Relaxed surfaces of BaSnHgTe4 (Fdd2)

Miller indices refer to the conventional cell with roughly a = 24.3 Å, b = 24.2 Å, c = 14.5 Å. A slab's termination, or an adsorbate's site, needn't be the most stable one. Unless it was free, the lattice is the bulk crystal's, which may come from another functional.

A (120) slab (16 Ba, 16 Hg, 16 Sn and 64 Te atoms), relaxed in r2SCAN+rVV10 with the first 40 atoms held:
112
Lattice="14.4394 0 0 -7.2197 27.1738 0 0 0 27.7498" pbc="T T F"
Te 9.203 0.286 11.729
Te 2.001 0.346 11.797
Te -1.609 13.851 11.756
Te 5.593 13.942 11.763
Sn 10.869 6.807 12.333
Sn 0.04 20.421 12.346
Hg 7.252 6.627 12.724
Hg -3.578 20.22 12.727
Te 1.553 13.117 13.295
Te 8.864 13.159 13.296
Te -2.057 26.744 13.315
Te 5.254 26.717 13.282
Te 1.877 8.705 13.44
Te 9.158 8.709 13.415
Te -1.717 22.292 13.428
Te 5.558 22.31 13.424
Hg 0.586 6.123 13.684
Hg 4.196 19.764 13.711
Ba 10.822 2.632 13.841
Ba 3.602 2.699 13.909
Ba -0.028 16.252 13.875
Ba 7.236 16.252 13.875
Hg 4.196 12.741 14.039
Hg 0.586 26.382 14.066
Te -1.717 10.213 14.322
Te 5.558 10.194 14.326
Te -5.281 23.796 14.335
Te 1.877 23.799 14.31
Te 12.382 5.761 14.435
Te 5.254 5.787 14.468
Te 8.864 19.345 14.454
Te 1.553 19.387 14.455
Hg 10.861 12.285 15.023
Hg 7.252 25.877 15.026
Sn 0.04 12.083 15.404
Sn -3.57 25.697 15.417
Te 1.983 5.045 16.021
Te 9.22 4.984 15.953
Te 5.593 18.563 15.987
Te -1.609 18.654 15.993
Te 8.77 2.24 7.787
Te 5.169 15.923 7.835
Te 2.174 12.703 8.827
Te -1.495 26.297 8.777
Te 8.999 12.932 8.888
Te 5.446 26.584 8.883
Ba 7.316 5.281 8.953
Ba 3.698 19.129 8.988
Te 5.43 22.104 8.951
Hg 11.079 1.804 9.244
Hg 7.454 15.429 9.271
Hg 3.886 0.785 9.919
Sn 7.328 1.138 9.898
Hg 0.318 14.379 9.937
Sn 3.721 14.777 9.906
Te 12.328 7.794 10.289
Te 5.627 7.786 10.548
Te -5.11 21.182 10.488
Te 1.692 21.479 10.467
Te 5.462 3.081 10.719
Te 1.834 16.69 10.718
Te 12.838 3.287 10.822
Te 9.287 16.799 10.84
Sn 2.678 7.554 10.898
Sn 13.727 0.678 11.075
Sn 10.137 14.188 11.05
Sn 6.669 21.09 11.164
Ba 3.71 24.268 11.179
Ba -0.078 10.532 11.3
Ba 7.298 10.818 11.274
Ba -3.592 24.287 11.301
Te -1.658 18.404 11.532
Te 9.126 4.727 11.644
Te 2.071 4.876 11.566
Te 5.684 18.481 11.603
Te 9.359 0.428 16.14
Te 5.683 14.018 16.143
Te 1.884 0.512 16.193
Te -1.667 14.104 16.198
Ba 10.835 8.119 16.508
Ba 3.638 8.251 16.509
Ba 7.292 21.677 16.497
Sn 6.581 4.635 16.643
Sn 6.675 11.41 16.584
Ba 0.053 21.913 16.561
Sn 3.024 24.969 16.579
Sn -4.296 18.296 16.69
Te 12.714 2.131 16.866
Te 9.289 15.686 16.884
Te 5.317 2.205 16.953
Te 1.874 15.756 16.969
Te 9.334 11.299 17.248
Te 5.692 24.745 17.175
Te 1.683 11.046 17.294
Te -1.862 24.744 17.3
Sn -0.026 4.127 17.726
Sn 3.73 17.679 17.839
Hg 0.321 18.027 17.792
Hg 10.794 3.714 18.269
Hg 7.474 17.059 18.48
Te 12.606 5.957 18.747
Ba 7.319 0.003 18.776
Hg 3.676 4.243 18.834
Te 5.641 6.119 18.79
Te 5.409 10.387 18.775
Ba 3.707 13.373 18.78
Te 1.731 24.059 18.806
Te 9.012 19.544 18.857
Te 2.162 19.704 18.932
Te 8.587 3.119 19.673
Te 1.486 3.038 19.772
Te 5.191 16.543 19.906

A (210) slab (16 Ba, 16 Hg, 16 Sn and 64 Te atoms), relaxed in r2SCAN+rVV10 with the first 43 atoms held:
112
Lattice="14.4394 0 0 -7.2197 26.9776 0 0 0 27.9884" pbc="T T F"
Te 1.893 18.47 11.839
Te 9.168 18.465 11.858
Hg 4.196 13.331 11.972
Sn 2.972 26.933 11.969
Hg 10.861 12.376 12.486
Sn -3.57 25.847 12.481
Sn 0.04 11.987 12.669
Hg 7.252 25.468 12.686
Sn 6.582 10.93 13.241
Hg 0.586 24.489 13.152
Te -1.671 19.391 13.335
Te 5.487 19.366 13.339
Te 1.877 5.777 13.389
Te 9.158 5.759 13.407
Te 1.983 10.254 13.52
Te -2.057 23.749 13.536
Te 9.22 10.261 13.611
Te 5.254 23.75 13.578
Ba 7.212 2.716 13.914
Ba -0.028 16.239 13.948
Ba 7.236 16.239 13.948
Ba -0.008 2.784 13.981
Te 5.254 8.728 14.317
Te -5.219 22.217 14.284
Te -2.057 8.729 14.359
Te 1.983 22.224 14.375
Te -5.281 26.719 14.488
Te 1.877 26.701 14.506
Te -1.671 13.087 14.561
Te 5.487 13.112 14.557
Hg 0.586 7.989 14.743
Sn 6.582 21.548 14.654
Hg 7.252 7.01 15.209
Sn 0.04 20.491 15.226
Sn 10.869 6.631 15.414
Hg -3.578 20.102 15.409
Sn 2.972 5.545 15.926
Hg 4.196 19.147 15.923
Te 9.168 14.013 16.037
Te 5.503 0.401 16.116
Te 12.778 0.383 16.108
Te 1.893 14.009 16.056
Te 5.61 4.85 16.246
Te 2.214 16.8 7.621
Te 8.944 16.609 7.899
Te 13.102 3.423 7.964
Te 5.197 19.707 8.812
Ba 7.017 13.862 8.905
Ba 0.297 0.464 8.988
Hg 0.226 16.285 9.295
Hg 7.321 18.225 9.734
Te 0.43 7.376 9.785
Hg 11.156 3.069 9.891
Sn 3.548 17.709 9.851
Sn -0.051 4.728 10.147
Sn -4.277 16.287 10.381
Te -5.269 24.673 10.523
Te 5.59 11.141 10.595
Te 2.06 24.665 10.631
Te 8.806 1.99 10.674
Te -1.72 11.16 10.677
Te 1.83 2.724 10.823
Te -1.706 15.33 10.831
Te 5.416 15.925 10.91
Hg 4.646 3.116 11.144
Te 5.562 0.484 11.32
Ba 3.617 7.87 11.342
Ba 11.429 7.934 11.303
Ba 3.534 21.548 11.432
Ba -3.648 21.572 11.438
Te 6.005 5.356 11.452
Te 1.556 14.048 11.521
Te 12.858 0.64 11.687
Te 8.857 14.154 11.65
Te 12.308 4.736 11.995
Te 12.517 4.657 16.209
Te 8.875 18.335 16.157
Te 1.532 18.445 16.36
Ba 3.483 10.902 16.611
Ba 10.854 10.833 16.713
Ba -3.513 24.54 16.664
Ba 3.693 24.543 16.737
Te 5.416 16.593 16.934
Te 1.675 3.327 17.023
Te 8.857 3.305 17.009
Te -1.544 17.011 17.096
Te -1.749 21.4 17.138
Te 9.133 7.775 17.226
Te 5.591 21.326 17.245
Te 1.926 7.727 17.292
Sn -4.13 16.204 17.333
Sn 7.27 1.3 18.111
Sn 3.512 14.875 18.098
Hg 3.589 1.595 18.211
Hg 10.862 1.738 18.165
Hg 7.404 14.335 18.271
Hg -0.058 14.853 18.262
Sn 6.599 26.904 18.661
Ba -0.264 5.437 18.939
Te -1.931 8.658 18.955
Ba 7.074 18.62 18.969
Te 1.946 26.478 19.018
Te 5.229 12.891 19.055
Te -1.954 12.952 19.077
Te -5.17 26.346 19.08
Sn -0.359 10.784 19.345
Te 5.331 24.749 19.693
Te 9.152 15.97 19.849
Te 2.196 11.097 19.854
Te 1.906 15.967 19.949
Te 12.966 2.242 19.962
Te 5.556 2.26 20.013

A (101) slab (16 Ba, 16 Hg, 16 Sn and 64 Te atoms), relaxed in r2SCAN+rVV10 with the first 46 atoms held:
112
Lattice="14.1604 0 0 0 24.0707 0 0 0 28.2217" pbc="T T F"
Hg 5.976 4.315 11.826
Hg 13.056 13.738 11.826
Te 3.427 2.93 11.898
Te 10.548 3.076 11.858
Te 3.468 14.977 11.858
Te 10.507 15.123 11.898
Te 12.608 6.886 12.684
Te 5.528 11.167 12.684
Te 12.529 18.904 12.743
Te 5.449 23.22 12.743
Ba 8.886 0.015 12.86
Ba 1.883 6.033 12.906
Ba 8.963 12.02 12.906
Ba 1.806 18.038 12.86
Te 5.241 18.889 13.035
Te 12.322 23.235 13.035
Te 5.323 6.888 13.063
Te 12.403 11.165 13.063
Sn 4.801 1.6 13.903
Sn 11.881 16.453 13.903
Te 7.216 2.952 14.062
Te 0.098 3.089 14.111
Te 7.178 14.964 14.111
Te 0.136 15.101 14.062
Sn 11.507 3.217 14.469
Sn 4.427 14.836 14.469
Hg 11.527 20.84 14.472
Hg 4.447 21.284 14.472
Te 1.631 8.97 14.948
Te 8.711 9.083 14.948
Hg 11.267 7.72 14.962
Hg 4.187 10.333 14.962
Te 1.606 20.981 15.004
Te 8.686 21.142 15.004
Te 10.73 0.869 15.767
Te 3.65 17.184 15.767
Te 3.636 5.167 15.865
Te 10.716 12.886 15.865
Ba 0.014 0 15.971
Ba 7.072 6.018 16.009
Ba 14.152 12.035 16.009
Ba 7.094 18.053 15.971
Te 10.496 5.147 16.129
Te 3.416 12.906 16.129
Te 3.48 0.836 16.187
Te 10.56 17.217 16.187
Te 10.965 3.288 7.882
Te 5.294 21.089 8.707
Te 12.344 21.069 8.695
Te 5.281 8.948 8.82
Te 12.376 9.005 8.826
Te 6.698 13.49 8.995
Sn 8.662 3.099 9.089
Hg 14.152 6.959 9.091
Sn 1.979 15.184 9.147
Hg 7.437 10.942 9.275
Hg 7.547 22.539 9.408
Te 0.131 0.874 9.484
Te 7.137 5.298 9.452
Te 0.271 12.982 9.5
Te 7.256 17.206 9.496
Hg 0.327 19.485 9.501
Te 1.04 4.604 9.648
Te 7 1.102 9.904
Te 14.037 16.85 9.884
Ba 10.594 6.17 9.991
Ba 3.577 11.857 9.987
Ba 10.645 18.095 9.968
Ba 3.481 24.018 10.009
Sn 6.531 19.548 10.707
Sn 13.584 22.594 10.682
Te 1.948 8.915 10.815
Te 8.968 9.176 10.863
Te 8.977 20.915 11.174
Te 1.839 21.198 11.168
Hg 13.52 2.938 11.321
Sn 6.23 8.801 11.392
Sn 13.456 9.257 11.425
Hg 6.583 15.099 11.351
Sn 9.998 10.431 17.043
Hg 1.923 3.498 17.132
Sn 2.761 7.576 17.081
Te 5.279 8.794 17.134
Te 12.446 9.102 17.184
Te 5.351 20.866 17.184
Te 12.394 21.232 17.198
Sn 2.584 20.976 17.638
Sn 9.63 21.12 17.646
Te 7.018 14.854 17.729
Hg 9.954 14.807 17.891
Te 14.073 15.057 17.969
Te 6.694 3.104 18.089
Te 13.843 2.704 18.261
Hg 10.022 1.245 18.403
Hg 3.292 16.93 18.535
Ba 5.526 11.818 18.658
Ba 5.484 23.968 18.707
Ba 12.513 5.868 18.816
Ba 12.567 18.113 18.774
Te 9.053 18.765 18.917
Te 1.98 23.296 18.925
Te 2.04 11.373 19.049
Te 8.886 7.138 19.1
Sn 8.715 4.466 19.211
Te 1.534 7.102 19.384
Te 8.746 10.694 19.396
Te 1.83 19.02 19.49
Te 8.826 23.039 19.465
Te 12.02 14.786 19.823
Te 5.032 15.166 19.765
Sn 1.952 13.943 19.96
Te 10.705 3.059 20.403
